Relaxed point defects in TiV2O7 (Pa-3)

Each is one defect in a periodic cell, named by the atoms that it adds and removes. Nearby atoms may have rearranged, and its site needn't be the most stable one. Unless it was free, the lattice is the bulk crystal's, which may come from another functional.

One interstitial He atom (HeO56Ti8V16), relaxed in r2SCAN with the lattice free:
81
Lattice="-8.5432 -0.0143 -8.5438 8.5322 0.0033 -8.5328 8.5289 -8.5292 0" pbc="T T T"
O 5.8 -5.222 -16.391
O 0.84 -0.627 -15.475
V 3.157 -5.396 -13.932
V 0.992 -1.083 -13.86
O 0.706 -2.738 -13.729
O 2.546 -0.721 -13.316
O 4.19 -4.395 -12.917
O -0.183 -0.217 -12.879
Ti 4.278 -8.54 -12.828
Ti 0.005 -4.291 -12.807
O 5.877 -7.572 -12.264
O 6.816 -3.666 -12.206
O -1.542 -3.251 -12.241
O 4.848 -1.749 -12.23
O 8.17 -6.053 -12.121
V 7.513 -7.576 -11.85
V 5.189 -3.362 -11.898
O -3.671 -1.541 -11.771
O 3.33 -7.846 -11.284
O 0.947 -3.737 -11.188
O 9.325 -3.815 -11.102
O 12.134 -8.155 -11.025
O 4.857 -3.681 -10.28
O 7.711 -8.008 -10.229
O -3.228 -3.701 -10.088
V 3.223 -7.553 -9.629
V 0.958 -3.322 -9.554
V 9.616 -3.243 -9.55
V 11.831 -7.504 -9.502
O 12.235 -5.862 -9.483
O 9.078 -1.652 -9.45
O 0.544 -1.695 -9.358
O 3.771 -5.996 -9.281
O 1.615 -7.707 -9.146
O 10.206 -7.715 -9.104
O 2.484 -3.606 -8.906
O -4.312 -0.197 -8.774
O -0.214 -4.334 -8.706
Ti 0.003 -0.015 -8.551
Ti 8.524 -0.024 -8.564
Ti -4.272 -4.274 -8.547
Ti 4.271 -4.282 -8.538
O 8.76 -4.239 -8.378
O 12.831 -8.348 -8.319
O 6.058 -4.948 -8.168
O 6.886 -0.898 -8.012
O -1.673 -0.824 -7.997
O 4.722 -2.55 -7.785
O -0.59 -6.938 -7.697
O 7.992 -6.863 -7.725
O -3.7 -2.669 -7.592
V -3.3 -1.03 -7.591
V -1.079 -5.333 -7.546
V 7.586 -5.239 -7.522
V 5.295 -1.002 -7.476
O 11.779 -4.816 -6.976
O 0.841 -0.549 -6.873
O 3.726 -4.848 -6.781
He 1.846 -6.771 -6.733
O -3.596 -0.374 -6.07
O -0.753 -4.787 -5.985
O 7.614 -4.822 -5.885
O 5.239 -0.683 -5.816
O 12.249 -6.977 -5.315
V 1.049 -0.972 -5.253
V 3.387 -5.154 -5.162
O 0.395 -2.499 -4.975
O 1.761 -4.844 -4.866
O 3.719 -6.766 -4.818
O 10.113 -5.292 -4.821
O 2.688 -0.957 -4.841
Ti 4.264 -8.534 -4.282
Ti 0.012 -4.275 -4.284
O 8.734 -8.332 -4.235
O 4.381 -4.119 -4.146
O 6.003 -7.801 -3.832
V 7.546 -7.478 -3.258
O 7.857 -5.818 -3.339
V 5.414 -3.123 -3.133
O 7.645 -7.985 -1.657
O 2.738 -3.305 -0.682
